Relaxed crystal structures

Be2Re2N3 (P-3m1), relaxed in r2SCAN:
{"group": "P-3m1", "cell": {"a": 2.784, "c": 9.577}, "sites": [["N", "1a", 0, 0, 0], ["Be", "2d", "1/3", "2/3", 0.0779], ["N", "2d", "1/3", "2/3", 0.2537], ["Re", "2d", "2/3", "1/3", 0.3836]]}
